Relaxed structures: R-3m RbDyS2(11-20) on P63/mmc MoTe2(0001)

2 cells of RbDyS2(11-20) on 10 of MoTe2(0001), with [1-100] along [11-20]; the film is strained by +3.1% and −0.8% in the plane and −0.1% along its normal. The learned potential PET-MAD placed the film on the substrate, for up to three pairs of terminations. DFT then relaxed up to 6 Å on each side of the interface, with the rest of the substrate held and the rest of the film rigid, and the same atoms of each slab alone.

The interface (18 Dy, 40 Mo, 18 Rb, 36 S and 80 Te atoms), relaxed in r2SCAN+rVV10:
192
Lattice="-7.0916 0 0 -1.7729 -15.3538 0 0 0 57.6" pbc="T T F"
Te -7.097 -14.33 6.535
Te -3.551 -14.33 6.535
Te -5.324 -11.259 6.535
Te -1.778 -11.259 6.535
Te -7.097 -8.189 6.535
Te -3.551 -8.189 6.535
Te -5.324 -5.118 6.535
Te -1.778 -5.118 6.535
Te -7.097 -2.047 6.535
Te -3.551 -2.047 6.535
Mo -5.326 -13.306 8.325
Mo -1.78 -13.306 8.325
Mo -7.099 -10.235 8.325
Mo -3.553 -10.235 8.325
Mo -5.326 -7.164 8.325
Mo -1.78 -7.164 8.325
Mo -7.099 -4.094 8.325
Mo -3.553 -4.094 8.325
Mo -5.326 -1.023 8.325
Mo -1.78 -1.023 8.325
Te -7.098 -14.33 10.118
Te -3.552 -14.33 10.118
Te -5.325 -11.26 10.118
Te -1.779 -11.26 10.118
Te -7.098 -8.189 10.118
Te -3.552 -8.189 10.118
Te -5.325 -5.118 10.118
Te -1.779 -5.118 10.118
Te -7.097 -2.047 10.118
Te -3.552 -2.047 10.118
Te -5.319 -13.307 13.596
Te -1.773 -13.307 13.596
Te -7.092 -10.236 13.596
Te -3.546 -10.236 13.596
Te -5.319 -7.165 13.596
Te -1.773 -7.165 13.596
Te -7.092 -4.094 13.596
Te -3.546 -4.094 13.596
Te -5.319 -1.024 13.596
Te -1.773 -1.024 13.596
Mo -7.092 -14.33 15.392
Mo -3.546 -14.33 15.392
Mo -5.319 -11.259 15.392
Mo -1.773 -11.259 15.392
Mo -7.092 -8.189 15.392
Mo -3.546 -8.189 15.392
Mo -5.319 -5.118 15.392
Mo -1.773 -5.118 15.392
Mo -7.092 -2.047 15.392
Mo -3.546 -2.047 15.392
Te -5.319 -13.307 17.187
Te -1.773 -13.307 17.187
Te -7.092 -10.236 17.187
Te -3.546 -10.236 17.187
Te -5.319 -7.165 17.187
Te -1.773 -7.165 17.187
Te -7.092 -4.094 17.187
Te -3.546 -4.094 17.187
Te -5.319 -1.024 17.187
Te -1.773 -1.024 17.187
Te -7.092 -14.33 20.716
Te -3.546 -14.33 20.716
Te -5.319 -11.259 20.716
Te -1.773 -11.259 20.716
Te -7.092 -8.189 20.716
Te -3.546 -8.189 20.716
Te -5.319 -5.118 20.716
Te -1.773 -5.118 20.716
Te -7.092 -2.047 20.716
Te -3.546 -2.047 20.716
Mo -5.319 -13.307 22.511
Mo -1.773 -13.307 22.511
Mo -7.092 -10.236 22.511
Mo -3.546 -10.236 22.511
Mo -5.319 -7.165 22.511
Mo -1.773 -7.165 22.511
Mo -7.092 -4.094 22.511
Mo -3.546 -4.094 22.511
Mo -5.319 -1.024 22.511
Mo -1.773 -1.024 22.511
Te -7.092 -14.33 24.307
Te -3.546 -14.33 24.307
Te -5.319 -11.259 24.307
Te -1.773 -11.259 24.307
Te -7.092 -8.189 24.307
Te -3.546 -8.189 24.307
Te -5.319 -5.118 24.307
Te -1.773 -5.118 24.307
Te -7.092 -2.047 24.307
Te -3.546 -2.047 24.307
Te -5.307 -13.296 27.792
Te -1.741 -13.299 27.789
Te -7.07 -10.234 27.793
Te -3.532 -10.219 27.812
Te -5.291 -7.158 27.796
Te -1.749 -7.166 27.808
Te -7.083 -4.079 27.803
Te -3.517 -4.102 27.788
Te -5.324 -1.008 27.794
Te -1.757 -1.021 27.778
Mo -7.068 -14.323 29.605
Mo -3.524 -14.324 29.558
Mo -5.308 -11.258 29.597
Mo -1.749 -11.258 29.584
Mo -7.056 -8.19 29.585
Mo -3.527 -8.165 29.613
Mo -5.303 -5.105 29.575
Mo -1.745 -5.125 29.605
Mo -7.089 -2.029 29.604
Mo -3.543 -2.037 29.554
Te -5.271 -13.312 31.38
Te -1.764 -13.315 31.382
Te -7.076 -10.231 31.392
Te -3.534 -10.226 31.368
Te -1.723 -7.179 31.4
Te -5.307 -7.127 31.395
Te -7.074 -4.086 31.387
Te -3.52 -4.079 31.354
Te -5.296 -1.017 31.393
Te -1.8 -1.005 31.363
Rb -2.111 -11.221 34.496
Rb -5.078 -3.404 34.52
S -5.042 -8.706 34.623
S -6.74 -13.574 34.65
S -2.372 -5.832 34.657
S -0.514 -1.032 34.66
Dy -4.517 -14.979 34.923
Dy -7.248 -7.269 34.914
Dy -8.068 -14.972 36.54
Dy -3.689 -7.292 36.501
S -3.336 -13.444 36.649
Rb -5.831 -11.13 36.561
S -1.325 -8.81 36.64
S -6.04 -5.761 36.648
Rb -1.45 -3.448 36.579
S -3.938 -1.142 36.658
S -6.905 -13.51 38.649
S -4.843 -8.739 38.641
S -2.496 -5.842 38.641
Dy -4.537 -14.967 38.719
Rb -2.328 -11.122 38.669
Dy -7.215 -7.287 38.712
Rb -4.984 -3.459 38.668
S -0.394 -1.067 38.651
Dy -8.091 -14.966 40.661
S -3.379 -13.492 40.661
Rb -5.876 -11.127 40.661
S -1.279 -8.762 40.662
Dy -3.659 -7.289 40.661
S -6.038 -5.815 40.661
Rb -1.444 -3.45 40.661
S -3.939 -1.085 40.662
Dy -4.546 -14.966 42.679
S -6.925 -13.492 42.68
Rb -2.331 -11.127 42.68
S -4.825 -8.762 42.681
Dy -7.205 -7.289 42.679
S -2.493 -5.815 42.68
Rb -4.99 -3.45 42.68
S -0.393 -1.085 42.681
Dy -8.091 -14.966 44.698
S -3.379 -13.492 44.698
Rb -5.876 -11.127 44.698
S -1.279 -8.762 44.699
Dy -3.659 -7.289 44.698
S -6.038 -5.815 44.698
Rb -1.444 -3.45 44.698
S -3.939 -1.085 44.699
Dy -4.546 -14.965 46.653
S -6.911 -13.519 46.735
Rb -2.326 -11.128 46.691
S -4.84 -8.736 46.737
Dy -7.206 -7.288 46.653
S -2.479 -5.842 46.735
Rb -4.985 -3.451 46.691
S -0.407 -1.059 46.737
S -3.325 -13.402 48.704
S -1.333 -8.853 48.707
S -5.985 -5.725 48.704
S -3.993 -1.176 48.707
Rb -5.879 -11.127 48.843
Rb -1.447 -3.45 48.843
Dy -8.091 -14.966 48.893
Dy -3.659 -7.289 48.893
Dy -4.546 -14.966 50.385
Dy -7.206 -7.289 50.385
S -6.721 -13.574 50.801
S -5.026 -8.677 50.805
S -2.288 -5.897 50.801
S -0.594 -1 50.805
Rb -2.333 -11.125 51.055
Rb -4.992 -3.448 51.055

The strained slab of R-3m RbDyS2(11-20) alone (18 Dy, 18 Rb and 36 S atoms), relaxed in r2SCAN+rVV10:
72
Lattice="-7.0916 0 0 -1.7729 -15.3538 0 0 0 30.24" pbc="T T F"
Rb -2.32 -11.131 6.747
Rb -4.998 -3.446 6.744
S -6.723 -13.585 7.025
S -5.019 -8.67 7.023
S -2.29 -5.907 7.024
S -0.586 -0.995 7.025
Dy -4.541 -14.967 7.443
Dy -7.201 -7.289 7.442
Dy -8.087 -14.967 8.922
Dy -3.655 -7.289 8.921
Rb -5.872 -11.127 8.97
Rb -1.44 -3.452 8.973
S -3.331 -13.413 9.115
S -1.32 -8.844 9.114
S -5.99 -5.735 9.115
S -3.979 -1.168 9.115
S -6.912 -13.521 11.078
Rb -2.321 -11.129 11.123
S -4.831 -8.736 11.078
S -2.48 -5.844 11.079
Rb -4.99 -3.449 11.124
S -0.399 -1.059 11.078
Dy -4.542 -14.966 11.165
Dy -7.201 -7.289 11.165
Dy -8.088 -14.967 13.105
S -3.376 -13.493 13.105
Rb -5.873 -11.127 13.105
S -1.276 -8.762 13.106
Dy -3.656 -7.29 13.105
S -6.035 -5.816 13.105
Rb -1.441 -3.45 13.105
S -3.935 -1.085 13.106
Dy -4.542 -14.967 15.124
S -6.922 -13.493 15.124
Rb -2.327 -11.127 15.124
S -4.822 -8.762 15.125
Dy -7.202 -7.29 15.124
S -2.489 -5.816 15.124
Rb -4.987 -3.45 15.124
S -0.39 -1.085 15.125
Dy -8.088 -14.967 17.142
S -3.376 -13.493 17.143
Rb -5.873 -11.127 17.142
S -1.276 -8.762 17.143
Dy -3.656 -7.29 17.142
S -6.035 -5.816 17.143
Rb -1.441 -3.45 17.142
S -3.935 -1.085 17.143
Dy -4.543 -14.965 19.097
Rb -2.323 -11.129 19.135
Dy -7.202 -7.288 19.097
Rb -4.982 -3.452 19.135
S -6.908 -13.52 19.179
S -4.836 -8.737 19.181
S -2.476 -5.843 19.179
S -0.404 -1.06 19.181
S -3.322 -13.403 21.148
S -5.981 -5.726 21.148
S -1.33 -8.854 21.151
S -3.989 -1.177 21.151
Dy -8.088 -14.966 21.337
Rb -5.876 -11.127 21.287
Dy -3.656 -7.29 21.337
Rb -1.443 -3.45 21.287
Dy -4.543 -14.967 22.829
Dy -7.202 -7.29 22.829
S -6.717 -13.575 23.245
S -5.023 -8.678 23.249
S -2.285 -5.898 23.245
S -0.59 -1.001 23.249
Rb -2.329 -11.126 23.499
Rb -4.989 -3.449 23.499
